Relaxed point defects in Hf5N2 (C2/c)

Each is one defect in a periodic cell, named by the atoms that it adds and removes. Nearby atoms may have rearranged, and its site needn't be the most stable one. Unless it was free, the lattice is the bulk crystal's, which may come from another functional.

O in place of one N atom (Hf60N23O), relaxed in r2SCAN:
84
Lattice="3.0547 0 -11.8016 8.6277 -8.2537 -5.8961 -8.6277 -8.2537 5.8961" pbc="T T T"
Hf 6.483 -10.59 -13.924
Hf 6.485 -5.092 -13.927
N 8.477 -9.611 -13.581
N 5.492 -12.362 -12.973
N 5.497 -6.868 -12.97
Hf 7.49 -7.84 -12.623
Hf 4.566 -14.149 -12.032
Hf 4.563 -8.664 -12.015
Hf 4.563 -3.164 -12.019
Hf 5.714 -11.431 -10.969
Hf 5.72 -5.92 -10.977
N 7.713 -6.893 -10.629
Hf 2.651 -16.038 -10.331
Hf 2.673 -10.521 -10.321
Hf 2.672 -5.013 -10.327
N 4.732 -9.642 -10.02
N 4.734 -4.143 -10.021
Hf 6.726 -8.669 -9.674
Hf 3.798 -13.329 -9.058
Hf 3.798 -7.841 -9.067
Hf 3.809 -2.335 -9.069
Hf 0.791 -14.162 -8.641
Hf 0.781 -8.663 -8.631
Hf 0.783 -3.157 -8.634
Hf 4.95 -10.582 -8.024
Hf -2.149 -7.834 -8.023
Hf 4.955 -5.088 -8.025
N -0.149 -12.373 -7.684
N 6.946 -9.612 -7.68
N -0.154 -6.863 -7.681
Hf 1.908 -11.495 -7.374
Hf 1.907 -5.989 -7.377
Hf 1.913 -0.487 -7.385
N 3.972 -12.364 -7.071
N -3.13 -9.619 -7.068
N 3.968 -6.862 -7.069
Hf -1.135 -10.596 -6.73
Hf 5.96 -7.841 -6.723
Hf -1.139 -5.082 -6.73
Hf 3.044 -14.169 -6.119
Hf 3.033 -8.659 -6.116
Hf 3.036 -3.157 -6.117
Hf 0.021 -13.351 -5.685
Hf 0.009 -7.84 -5.678
Hf 0.017 -2.344 -5.687
Hf 4.19 -11.42 -5.075
Hf -2.91 -8.686 -5.081
Hf 4.195 -5.916 -5.075
N -0.921 -9.646 -4.735
N 6.185 -6.891 -4.732
N -0.914 -4.134 -4.732
Hf 1.148 -16.022 -4.424
Hf 1.144 -10.513 -4.428
Hf 1.147 -5.014 -4.422
N 3.203 -9.642 -4.118
O -3.892 -6.898 -4.123
N 3.207 -4.141 -4.119
Hf -1.9 -11.427 -3.781
Hf 5.194 -8.665 -3.773
Hf -1.872 -5.896 -3.775
Hf 2.274 -13.346 -3.173
Hf 2.268 -7.847 -3.165
Hf 2.276 -2.341 -3.163
Hf -0.742 -14.165 -2.738
Hf -0.758 -8.661 -2.739
Hf -0.744 -3.155 -2.731
Hf -3.674 -7.856 -2.101
N -1.677 -12.37 -1.784
N -1.679 -6.862 -1.782
Hf 0.381 -11.492 -1.479
Hf 0.38 -5.987 -1.48
Hf 0.382 -0.48 -1.464
N -4.653 -9.622 -1.169
Hf -2.661 -10.592 -0.823
Hf -2.663 -5.085 -0.835
Hf -1.495 -13.354 0.212
Hf -1.517 -7.851 0.211
Hf -1.514 -2.34 0.213
Hf -4.434 -8.671 0.827
N -2.44 -9.65 1.175
N -2.442 -4.138 1.167
N -5.42 -6.893 1.778
Hf -3.429 -11.424 2.123
Hf -3.427 -5.915 2.123

Cu in place of one Hf atom (CuHf59N24), relaxed in r2SCAN:
84
Lattice="3.0547 0 -11.8016 8.6277 -8.2537 -5.8961 -8.6277 -8.2537 5.8961" pbc="T T T"
Hf 6.481 -10.582 -13.926
Hf 6.505 -5.087 -13.92
N 8.478 -9.623 -13.585
N 5.501 -12.365 -12.969
N 5.492 -6.851 -12.965
Hf 7.479 -7.852 -12.629
Hf 4.568 -14.159 -12.019
Hf 4.564 -8.657 -12.019
Hf 4.557 -3.155 -12.01
Hf 5.726 -11.408 -10.975
Hf 5.723 -5.901 -10.976
N 7.717 -6.902 -10.642
Hf 2.672 -16.034 -10.339
Hf 2.672 -10.502 -10.32
Hf 2.662 -5.006 -10.329
N 4.736 -9.631 -10.02
N 4.728 -4.13 -10.009
Hf 6.742 -8.654 -9.673
Hf 3.799 -13.353 -9.073
Hf 3.808 -7.825 -9.065
Hf 3.769 -2.341 -9.057
Hf 0.75 -3.175 -8.661
Hf 0.8 -14.22 -8.634
Hf 0.788 -8.674 -8.604
Hf 4.956 -10.556 -8.039
Hf -2.135 -7.871 -7.97
Hf 4.953 -5.07 -8.018
N -0.103 -12.408 -7.659
N 6.946 -9.621 -7.672
N -0.149 -6.863 -7.678
Hf 1.908 -5.977 -7.375
Hf 1.878 -0.456 -7.401
Hf 1.95 -11.543 -7.337
N 3.977 -12.405 -7.054
N -3.128 -9.638 -7.064
N 3.97 -6.852 -7.067
Hf -1.118 -10.604 -6.708
Hf 5.963 -7.832 -6.727
Hf -1.134 -5.078 -6.719
Cu 2.99 -14.317 -6.527
Hf 3.033 -8.667 -6.134
Hf 3.047 -3.12 -6.097
Hf 0.028 -13.359 -5.65
Hf 0.018 -7.841 -5.674
Hf 0.037 -2.334 -5.679
Hf 4.146 -11.408 -5.085
Hf -2.905 -8.669 -5.071
Hf 4.192 -5.912 -5.074
N -0.915 -9.64 -4.721
N 6.181 -6.89 -4.73
N -0.909 -4.135 -4.732
Hf 1.2 -15.965 -4.452
Hf 1.141 -10.503 -4.412
Hf 1.154 -5.002 -4.422
N 3.202 -9.636 -4.126
N -3.902 -6.899 -4.128
N 3.226 -4.128 -4.107
Hf -1.901 -11.415 -3.766
Hf 5.197 -8.675 -3.784
Hf -1.906 -5.918 -3.769
Hf 2.269 -13.352 -3.183
Hf 2.276 -7.834 -3.169
Hf 2.282 -2.34 -3.165
Hf -0.721 -14.164 -2.738
Hf -0.745 -8.662 -2.72
Hf -0.752 -3.167 -2.731
Hf -3.667 -7.853 -2.132
N -1.678 -12.366 -1.771
N -1.68 -6.865 -1.78
Hf 0.384 -11.497 -1.464
Hf 0.378 -5.976 -1.47
Hf 0.382 -0.493 -1.482
N -4.671 -9.56 -1.156
Hf -2.665 -10.583 -0.815
Hf -2.704 -5.099 -0.84
Hf -1.508 -13.338 0.234
Hf -1.504 -7.842 0.22
Hf -1.536 -2.348 0.221
Hf -4.416 -8.602 0.834
N -2.513 -4.194 1.134
N -2.456 -9.622 1.187
N -5.438 -6.878 1.863
Hf -3.401 -11.417 2.142
Hf -3.427 -5.96 2.159

Cu in place of one N atom (CuHf60N23), relaxed in r2SCAN:
84
Lattice="3.0547 0 -11.8016 8.6277 -8.2537 -5.8961 -8.6277 -8.2537 5.8961" pbc="T T T"
Hf 11.105 -8.044 -16.197
Hf 6.475 -10.57 -13.907
Hf 6.492 -5.095 -13.925
N 8.47 -9.605 -13.558
N 5.503 -12.345 -12.989
N 5.506 -6.858 -12.959
Hf 7.492 -7.835 -12.611
Hf 4.487 -14.175 -12.502
Hf 4.572 -8.662 -12.017
Hf 4.578 -3.173 -12
Hf 5.672 -11.442 -10.961
Hf 5.723 -5.918 -10.967
N 7.727 -6.895 -10.624
Hf 2.694 -10.478 -10.3
Hf 2.674 -5.015 -10.31
N 4.747 -9.61 -10.021
N 4.733 -4.148 -10.013
Hf 6.737 -8.679 -9.683
Hf 3.808 -7.814 -9.067
Hf 3.699 -13.098 -8.998
Hf 3.815 -2.361 -9.031
Hf 0.8 -14.185 -8.599
Hf 0.793 -8.664 -8.621
Hf 0.78 -3.143 -8.64
Hf 4.935 -10.536 -8.016
Hf -2.117 -7.85 -8.04
Hf 4.964 -5.082 -8.008
N -0.134 -12.38 -7.673
N 6.942 -9.616 -7.695
N -0.131 -6.853 -7.686
Hf 1.923 -5.971 -7.379
Hf 1.891 -11.465 -7.329
Hf 1.895 -0.509 -7.339
N -3.124 -9.618 -7.078
N 3.978 -6.849 -7.062
N 3.986 -12.34 -7.011
Hf -1.122 -10.616 -6.737
Hf 5.974 -7.845 -6.73
Hf -1.137 -5.087 -6.747
Hf 3.037 -14.173 -6.122
Hf 3.042 -8.637 -6.106
Hf 3.038 -3.167 -6.1
Hf 0.026 -13.356 -5.681
Hf 0.041 -7.855 -5.694
Hf 0.006 -2.354 -5.667
Hf 4.197 -11.398 -5.051
Hf -2.832 -8.784 -5.082
Hf 4.217 -5.909 -5.07
N -0.937 -4.152 -4.76
N -0.871 -9.655 -4.714
N 6.205 -6.891 -4.72
Hf 1.158 -15.999 -4.39
Hf 1.162 -10.499 -4.424
Cu -4.08 -6.715 -4.353
Hf 1.16 -5.015 -4.416
N 3.198 -9.618 -4.107
N 3.221 -4.148 -4.11
Hf -1.898 -11.434 -3.787
Hf 5.166 -8.654 -3.754
Hf -1.722 -5.922 -3.708
Hf 2.314 -13.295 -3.274
Hf 2.264 -7.829 -3.152
Hf 2.272 -2.355 -3.168
Hf -0.772 -14.118 -2.756
Hf -0.747 -8.673 -2.707
Hf -0.755 -3.169 -2.74
Hf -3.646 -7.887 -2.003
N -1.684 -12.344 -1.779
N -1.657 -6.859 -1.744
Hf 0.372 -11.48 -1.492
Hf 0.397 -5.972 -1.454
Hf 0.393 -0.532 -1.441
N -4.654 -9.651 -1.149
Hf -2.644 -10.599 -0.796
Hf -2.651 -5.06 -0.837
Hf -1.441 -13.384 0.214
Hf -1.514 -7.845 0.241
Hf -1.523 -2.361 0.181
Hf -4.428 -8.683 0.848
N -2.431 -9.662 1.195
N -2.444 -4.139 1.168
N -5.394 -6.885 1.77
Hf -3.398 -11.439 2.135
Hf -3.398 -5.93 2.111

Ca in place of one Hf atom (CaHf59N24), relaxed in r2SCAN:
84
Lattice="3.0547 0 -11.8016 8.6277 -8.2537 -5.8961 -8.6277 -8.2537 5.8961" pbc="T T T"
Hf 6.474 -10.59 -13.929
Hf 6.482 -5.092 -13.924
N 8.457 -9.626 -13.584
N 5.502 -12.363 -12.966
N 5.496 -6.861 -12.966
Hf 7.488 -7.842 -12.624
Hf 4.587 -14.162 -12.023
Hf 4.562 -8.659 -12.019
Hf 4.568 -3.155 -12.01
Hf 5.723 -11.401 -10.975
Hf 5.717 -5.918 -10.975
N 7.708 -6.885 -10.629
Ca 2.673 -16.1 -10.326
Hf 2.673 -10.524 -10.326
Hf 2.673 -5.024 -10.326
N 4.73 -9.636 -10.017
N 4.738 -4.149 -10.018
Hf 6.723 -8.658 -9.671
Hf 3.842 -13.341 -9.074
Hf 3.799 -7.846 -9.073
Hf 3.807 -2.386 -9.05
Hf 0.758 -14.162 -8.63
Hf 0.783 -8.659 -8.634
Hf 0.778 -3.155 -8.643
Hf 4.959 -10.589 -8.025
Hf -2.143 -7.842 -8.029
Hf 4.956 -5.087 -8.025
N -0.156 -12.363 -7.686
N 6.961 -9.597 -7.657
N -0.151 -6.861 -7.687
Hf 1.912 -11.502 -7.382
Hf 1.909 -5.984 -7.379
Hf 1.865 -0.511 -7.296
N 3.972 -12.382 -7.077
N -3.112 -9.626 -7.068
N 3.956 -6.866 -7.067
Hf -1.128 -10.59 -6.724
Hf 5.923 -7.835 -6.727
Hf -1.136 -5.092 -6.729
Hf 3.027 -14.181 -6.136
Hf 3.019 -8.671 -6.129
Hf 3.04 -3.161 -6.117
Hf 0.017 -13.347 -5.683
Hf 0.024 -7.838 -5.687
Hf 0.019 -2.341 -5.674
Hf 4.187 -11.416 -5.083
Hf -2.884 -8.66 -5.079
Hf 4.143 -5.902 -5.08
N -0.91 -9.636 -4.728
N 6.102 -6.856 -4.726
N -0.912 -4.127 -4.742
Hf 1.145 -16.02 -4.426
Hf 1.145 -10.519 -4.426
Hf 1.145 -5.002 -4.426
N 3.201 -9.636 -4.124
N -3.811 -6.856 -4.126
N 3.203 -4.127 -4.11
Hf -1.896 -11.416 -3.768
Hf 5.175 -8.66 -3.772
Hf -1.852 -5.902 -3.771
Hf 2.274 -13.347 -3.168
Hf 2.267 -7.838 -3.164
Hf 2.272 -2.341 -3.177
Hf -0.736 -14.181 -2.715
Hf -0.728 -8.671 -2.722
Hf -0.749 -3.161 -2.734
Hf -3.632 -7.835 -2.124
N -1.681 -12.382 -1.774
N -1.665 -6.866 -1.784
Hf 0.426 -0.511 -1.555
Hf 0.379 -11.502 -1.469
Hf 0.382 -5.984 -1.472
N -4.67 -9.597 -1.194
Hf -2.668 -10.589 -0.826
Hf -2.665 -5.087 -0.826
Hf -1.551 -13.341 0.223
Hf -1.508 -7.846 0.222
Hf -1.516 -2.386 0.199
Hf -4.432 -8.658 0.82
N -2.439 -9.636 1.166
N -2.447 -4.149 1.167
N -5.417 -6.885 1.778
Hf -3.432 -11.401 2.124
Hf -3.426 -5.918 2.124

Ca in place of one N atom (CaHf60N23), relaxed in r2SCAN:
84
Lattice="3.0547 0 -11.8016 8.6277 -8.2537 -5.8961 -8.6277 -8.2537 5.8961" pbc="T T T"
Hf 10.97 -8.13 -16.266
Hf 6.475 -10.57 -13.913
Hf 6.501 -5.115 -13.934
N 8.473 -9.588 -13.574
N 5.503 -12.318 -12.999
N 5.506 -6.873 -12.965
Hf 7.489 -7.845 -12.614
Hf 4.484 -14.15 -12.477
Hf 4.577 -8.671 -12.016
Hf 4.571 -3.215 -12.028
Hf 5.677 -11.45 -10.954
Hf 5.725 -5.936 -10.971
N 7.734 -6.909 -10.629
Hf 2.688 -10.446 -10.288
Hf 2.673 -4.99 -10.307
N 4.746 -9.6 -10.024
N 4.733 -4.159 -10.021
Hf 6.733 -8.671 -9.686
Hf 3.792 -7.802 -9.082
Hf 3.868 -2.306 -9.067
Hf 3.645 -12.963 -9.042
Hf 0.833 -14.185 -8.645
Hf 0.764 -8.659 -8.598
Hf 0.791 -3.123 -8.647
Hf 4.92 -10.51 -8.019
Hf -2.152 -7.831 -8.018
Hf 4.96 -5.08 -8.018
N -0.123 -12.41 -7.681
N 6.935 -9.605 -7.706
N -0.155 -6.833 -7.683
Hf 1.903 -5.976 -7.384
Hf 1.912 -0.496 -7.373
Hf 1.885 -11.463 -7.325
N -3.128 -9.662 -7.115
N 3.951 -6.845 -7.076
N 3.983 -12.319 -7.02
Hf -1.109 -10.637 -6.762
Hf 5.934 -7.854 -6.755
Hf -1.144 -5.063 -6.742
Hf 3.066 -14.176 -6.144
Hf 3.004 -8.636 -6.113
Hf 3.034 -3.168 -6.115
Hf 0.035 -13.379 -5.695
Hf 0.006 -7.843 -5.675
Hf 0.027 -2.346 -5.688
Hf 4.181 -11.401 -5.053
Hf -2.834 -8.924 -5.129
Hf 4.196 -5.916 -5.085
N 6.142 -6.897 -4.758
N -0.917 -4.102 -4.758
N -0.874 -9.674 -4.711
Hf 1.165 -16.01 -4.399
Hf 1.149 -10.496 -4.424
Hf 1.176 -4.998 -4.416
N 3.173 -9.621 -4.112
Ca -4.125 -6.826 -4.146
N 3.232 -4.159 -4.121
Hf -1.883 -11.481 -3.807
Hf 5.13 -8.644 -3.761
Hf -1.619 -5.849 -3.677
Hf 2.298 -13.295 -3.274
Hf 2.236 -7.834 -3.159
Hf 2.295 -2.352 -3.182
Hf -0.747 -14.127 -2.768
Hf -0.787 -8.681 -2.703
Hf -0.733 -3.134 -2.737
N -1.671 -12.36 -1.78
Hf -3.584 -7.921 -1.822
N -1.619 -6.845 -1.697
Hf 0.374 -11.483 -1.492
Hf 0.418 -5.972 -1.454
Hf 0.399 -0.518 -1.412
N -4.651 -9.683 -1.14
Hf -2.657 -5.034 -0.873
Hf -2.625 -10.612 -0.78
Hf -1.449 -13.418 0.215
Hf -1.548 -2.365 0.157
Hf -1.506 -7.837 0.291
Hf -4.437 -8.702 0.882
N -2.429 -9.677 1.216
N -2.444 -4.134 1.163
N -5.401 -6.883 1.771
Hf -3.389 -11.466 2.122
Hf -3.405 -5.923 2.102

Au in place of one Hf atom (AuHf59N24), relaxed in r2SCAN:
84
Lattice="3.0547 0 -11.8016 8.6277 -8.2537 -5.8961 -8.6277 -8.2537 5.8961" pbc="T T T"
Hf 6.47 -10.58 -13.924
Hf 6.486 -5.082 -13.929
N 8.476 -9.622 -13.601
N 5.495 -12.368 -12.953
N 5.5 -6.861 -12.974
Hf 7.5 -7.832 -12.644
Hf 4.568 -14.2 -12.001
Hf 4.563 -8.663 -12.022
Hf 4.574 -3.189 -12.04
Hf 5.722 -11.39 -10.965
Hf 5.719 -5.924 -10.979
N 7.713 -6.888 -10.637
Hf 2.673 -10.534 -10.326
Hf 2.673 -5.029 -10.326
Au 2.673 -0.05 -10.326
N 4.73 -9.637 -10.009
N 4.733 -4.15 -10.024
Hf 6.73 -8.65 -9.659
Hf 3.81 -13.367 -9.065
Hf 3.814 -7.846 -9.059
Hf 3.794 -2.366 -9.109
Hf 0.777 -14.2 -8.652
Hf 0.782 -8.663 -8.631
Hf 0.772 -3.189 -8.613
Hf 4.97 -10.583 -8.007
Hf -2.155 -7.832 -8.009
Hf 4.952 -5.079 -8.03
N -0.15 -12.368 -7.7
N -0.154 -6.861 -7.679
N 6.967 -9.586 -7.625
Hf 1.912 -11.508 -7.394
Hf 1.902 -5.993 -7.385
Hf 1.885 -0.482 -7.363
N 3.977 -12.378 -7.075
N -3.13 -9.622 -7.051
N 3.975 -6.864 -7.064
Hf -1.125 -10.58 -6.729
Hf 5.963 -7.817 -6.709
Hf -1.141 -5.082 -6.724
Hf 3.036 -14.161 -6.112
Hf 3.029 -8.67 -6.13
Hf 3.037 -3.139 -6.13
Hf 0.016 -13.346 -5.702
Hf 0.021 -7.838 -5.678
Hf 0.023 -2.322 -5.682
Hf 4.195 -11.413 -5.071
Hf -2.914 -8.655 -5.072
Hf 4.099 -5.898 -5.098
N -0.921 -9.632 -4.732
N 6.049 -6.759 -4.713
N -0.911 -4.108 -4.741
Hf 1.145 -16.012 -4.426
Hf 1.145 -10.522 -4.426
Hf 1.145 -4.975 -4.426
N 3.212 -9.632 -4.119
N -3.758 -6.759 -4.139
N 3.202 -4.108 -4.11
Hf -1.904 -11.413 -3.78
Hf 5.205 -8.655 -3.78
Hf -1.808 -5.898 -3.753
Hf 2.27 -7.838 -3.173
Hf 2.268 -2.322 -3.169
Hf 2.275 -13.346 -3.149
Hf -0.745 -14.161 -2.74
Hf -0.738 -8.67 -2.721
Hf -0.746 -3.139 -2.721
Hf -3.672 -7.817 -2.142
N -1.686 -12.378 -1.776
N -1.684 -6.864 -1.787
Hf 0.379 -11.508 -1.457
Hf 0.389 -5.993 -1.466
Hf 0.406 -0.482 -1.488
N -4.676 -9.586 -1.226
Hf -2.679 -10.583 -0.844
Hf -2.661 -5.079 -0.822
Hf -1.519 -13.367 0.214
Hf -1.523 -7.846 0.208
Hf -1.503 -2.366 0.258
Hf -4.439 -8.65 0.807
N -2.439 -9.637 1.158
N -2.442 -4.15 1.173
N -5.422 -6.888 1.786
Hf -3.431 -11.39 2.114
Hf -3.428 -5.924 2.128

Au in place of one N atom (AuHf60N23), relaxed in r2SCAN:
84
Lattice="3.0547 0 -11.8016 8.6277 -8.2537 -5.8961 -8.6277 -8.2537 5.8961" pbc="T T T"
Hf 11.069 -8.096 -16.146
Hf 6.466 -10.559 -13.894
Hf 6.492 -5.097 -13.922
N 8.463 -9.6 -13.542
N 5.492 -12.356 -13.014
N 5.504 -6.859 -12.953
Hf 4.489 -14.217 -12.772
Hf 7.489 -7.828 -12.606
Hf 4.573 -8.671 -12.012
Hf 4.577 -3.18 -11.993
Hf 5.719 -5.919 -10.962
Hf 5.629 -11.49 -10.943
N 7.729 -6.901 -10.625
Hf 2.694 -10.459 -10.288
Hf 2.673 -5.019 -10.307
N 4.748 -9.612 -10.017
N 4.728 -4.152 -10.009
Hf 6.736 -8.694 -9.691
Hf 3.811 -7.804 -9.066
Hf 3.812 -2.374 -9.013
Hf 3.603 -13.024 -8.916
Hf 0.787 -14.185 -8.588
Hf 0.796 -8.661 -8.62
Hf 0.769 -3.14 -8.636
Hf -2.103 -7.873 -8.055
Hf 4.932 -10.513 -8.005
Hf 4.964 -5.081 -8.002
N -0.138 -12.379 -7.662
N 6.938 -9.609 -7.695
N -0.121 -6.851 -7.691
Hf 1.928 -5.965 -7.377
Hf 1.869 -11.438 -7.282
Hf 1.894 -0.519 -7.322
N -3.123 -9.63 -7.071
N 3.983 -6.843 -7.057
N 3.983 -12.311 -6.972
Hf -1.132 -5.088 -6.76
Hf -1.124 -10.623 -6.735
Hf 5.982 -7.841 -6.723
Hf 3.045 -14.192 -6.138
Hf 3.045 -8.62 -6.098
Hf 3.034 -3.169 -6.091
Hf 0.023 -13.363 -5.682
Hf 0.042 -7.864 -5.697
Hf -0.012 -2.361 -5.659
Hf -2.806 -8.808 -5.077
Hf 4.231 -5.901 -5.068
Hf 4.201 -11.381 -5.032
N -0.946 -4.168 -4.762
N -0.865 -9.674 -4.707
N 6.216 -6.897 -4.711
Au -4.078 -6.566 -4.477
Hf 1.168 -15.987 -4.365
Hf 1.169 -10.484 -4.424
Hf 1.181 -5.01 -4.42
N 3.195 -9.596 -4.096
N 3.231 -4.144 -4.104
Hf -1.907 -11.436 -3.78
Hf 5.156 -8.651 -3.74
Hf -1.616 -5.955 -3.7
Hf 2.346 -13.251 -3.363
Hf 2.268 -2.357 -3.168
Hf 2.253 -7.817 -3.148
Hf -0.805 -14.1 -2.785
Hf -0.738 -8.694 -2.692
Hf -0.765 -3.174 -2.739
Hf -3.658 -7.904 -1.993
N -1.685 -12.341 -1.776
N -1.662 -6.869 -1.74
Hf 0.369 -11.472 -1.502
Hf 0.404 -5.97 -1.434
Hf 0.392 -0.558 -1.431
N -4.648 -9.669 -1.134
Hf -2.646 -5.051 -0.852
Hf -2.642 -10.607 -0.788
Hf -1.407 -13.398 0.201
Hf -1.52 -7.846 0.243
Hf -1.524 -2.369 0.177
Hf -4.425 -8.695 0.857
N -2.43 -9.672 1.201
N -2.443 -4.143 1.163
N -5.375 -6.883 1.753
Hf -3.386 -11.451 2.145
Hf -3.385 -5.94 2.102

Bi in place of one Hf atom (BiHf59N24), relaxed in r2SCAN:
84
Lattice="3.0547 0 -11.8016 8.6277 -8.2537 -5.8961 -8.6277 -8.2537 5.8961" pbc="T T T"
Hf 6.463 -10.586 -13.924
Hf 6.476 -5.076 -13.92
N 8.468 -9.616 -13.611
N 5.501 -12.374 -12.952
N 5.497 -6.863 -12.977
Hf 7.489 -7.832 -12.644
Hf 4.59 -14.189 -11.972
Hf 4.571 -8.668 -12.021
Hf 4.565 -3.172 -12.036
Hf 5.736 -11.395 -10.957
Hf 5.719 -5.922 -10.976
N 7.713 -6.9 -10.64
Bi 2.673 -16.293 -10.326
Hf 2.673 -10.56 -10.326
Hf 2.673 -5.027 -10.326
N 4.726 -9.648 -10.012
N 4.73 -4.156 -10.032
Hf 6.723 -8.654 -9.663
Hf 3.804 -13.38 -9.058
Hf 3.796 -7.855 -9.082
Hf 3.844 -2.368 -9.085
Hf 0.756 -14.189 -8.681
Hf 0.775 -8.668 -8.632
Hf 0.781 -3.172 -8.616
Hf 4.955 -10.601 -8.015
Hf -2.143 -7.832 -8.009
Hf 4.936 -5.076 -8.034
N -0.155 -12.374 -7.701
N -0.151 -6.863 -7.676
N 6.946 -9.577 -7.635
Hf 1.917 -11.529 -7.406
Hf 1.892 -5.995 -7.398
Hf 1.892 -0.464 -7.382
N 3.984 -12.396 -7.077
N 3.937 -6.866 -7.076
N -3.122 -9.616 -7.041
Hf -1.117 -10.586 -6.729
Hf 5.89 -7.832 -6.727
Hf -1.131 -5.076 -6.732
Hf 3.043 -14.162 -6.095
Hf 2.997 -8.696 -6.149
Hf 3.03 -3.115 -6.136
Hf 0.014 -13.36 -5.711
Hf 0.033 -7.841 -5.671
Hf 0.02 -2.313 -5.699
Hf 4.187 -11.43 -5.073
Hf -2.869 -8.665 -5.055
Hf 4.042 -5.904 -5.096
N 5.924 -6.735 -4.762
N -0.901 -9.652 -4.723
N -0.899 -4.096 -4.74
Hf 1.145 -16.028 -4.426
Hf 1.145 -10.545 -4.426
Hf 1.145 -4.942 -4.426
N 3.192 -9.652 -4.129
N -3.633 -6.735 -4.089
N 3.19 -4.096 -4.111
Hf -1.896 -11.43 -3.778
Hf 5.16 -8.665 -3.796
Hf -1.751 -5.904 -3.755
Hf 2.258 -7.841 -3.18
Hf 2.271 -2.313 -3.153
Hf 2.277 -13.36 -3.14
Hf -0.752 -14.162 -2.757
Hf -0.706 -8.696 -2.702
Hf -0.739 -3.115 -2.715
Hf -3.599 -7.832 -2.124
N -1.693 -12.396 -1.775
N -1.646 -6.866 -1.775
Hf 0.399 -5.995 -1.454
Hf 0.399 -0.464 -1.469
Hf 0.374 -11.529 -1.445
N -4.655 -9.577 -1.216
Hf -2.664 -10.601 -0.837
Hf -2.645 -5.076 -0.818
Hf -1.513 -13.38 0.207
Hf -1.505 -7.855 0.231
Hf -1.553 -2.368 0.234
Hf -4.432 -8.654 0.812
N -2.435 -9.648 1.161
N -2.439 -4.156 1.18
N -5.422 -6.9 1.788
Hf -3.445 -11.395 2.106
Hf -3.428 -5.922 2.125

Bi in place of one N atom (BiHf60N23), relaxed in r2SCAN:
84
Lattice="3.0547 0 -11.8016 8.6277 -8.2537 -5.8961 -8.6277 -8.2537 5.8961" pbc="T T T"
Hf 11.003 -8.139 -16.148
Hf 6.458 -10.569 -13.888
Hf 6.491 -5.108 -13.926
N 8.455 -9.6 -13.544
N 5.504 -12.391 -12.998
N 5.503 -6.867 -12.952
Hf 7.48 -7.836 -12.604
Hf 4.567 -8.68 -12.019
Hf 4.576 -3.202 -12.002
Hf 5.713 -5.926 -10.962
Hf 5.638 -11.474 -10.942
N 7.724 -6.91 -10.626
Hf 2.687 -10.435 -10.295
Hf 2.669 -5.016 -10.309
N 4.747 -9.617 -10.023
N 4.729 -4.158 -10.011
Hf 6.731 -8.695 -9.692
Hf 3.815 -7.804 -9.064
Hf 3.827 -2.355 -9.041
Hf 3.433 -12.918 -8.883
Hf 0.777 -14.191 -8.579
Hf 0.785 -8.657 -8.626
Hf 0.777 -3.13 -8.639
Hf -2.105 -7.874 -8.071
Hf 4.93 -10.511 -8.006
Hf 4.96 -5.081 -8.002
N -0.147 -12.388 -7.654
N 6.935 -9.609 -7.696
N -0.125 -6.847 -7.704
Hf 1.927 -5.973 -7.384
Hf 1.89 -0.522 -7.327
Hf 1.83 -11.387 -7.239
N -3.121 -9.661 -7.101
N 3.978 -6.846 -7.062
N 3.962 -12.282 -6.964
Hf -1.12 -5.094 -6.766
Hf -1.13 -10.637 -6.746
Hf 5.967 -7.85 -6.724
Hf 3.046 -14.181 -6.141
Hf 3.036 -8.615 -6.084
Hf 3.039 -3.173 -6.104
Hf 0.01 -13.369 -5.674
Hf 0.043 -7.87 -5.708
Hf -0.004 -2.363 -5.662
Hf -2.8 -8.851 -5.126
Hf 4.225 -5.906 -5.075
Hf 4.194 -11.374 -5.025
N -0.937 -4.162 -4.774
N -0.875 -9.674 -4.718
N 6.191 -6.894 -4.71
Hf 1.165 -15.984 -4.364
Hf 1.156 -10.479 -4.404
Bi -4.051 -6.526 -4.383
Hf 1.205 -5.005 -4.431
N 3.183 -9.594 -4.082
N 3.248 -4.147 -4.11
Hf -1.906 -11.447 -3.78
Hf 5.139 -8.645 -3.736
Hf -1.508 -5.946 -3.675
Hf 2.337 -13.244 -3.379
Hf 2.276 -2.362 -3.19
Hf 2.237 -7.814 -3.15
Hf -0.811 -14.106 -2.783
Hf -0.745 -8.704 -2.688
Hf -0.763 -3.173 -2.745
Hf -3.649 -7.926 -1.962
N -1.68 -12.349 -1.771
N -1.658 -6.866 -1.731
Hf 0.383 -11.505 -1.496
Hf 0.401 -0.587 -1.459
Hf 0.423 -5.966 -1.417
N -4.648 -9.677 -1.138
Hf 1.444 -14.279 -1.039
Hf -2.645 -5.043 -0.857
Hf -2.635 -10.616 -0.785
Hf -1.437 -13.412 0.218
Hf -1.521 -7.832 0.247
Hf -1.528 -2.372 0.171
Hf -4.427 -8.701 0.855
N -2.432 -9.662 1.201
N -2.448 -4.135 1.155
N -5.371 -6.881 1.738
Hf -3.368 -11.464 2.14
Hf -3.387 -5.931 2.09
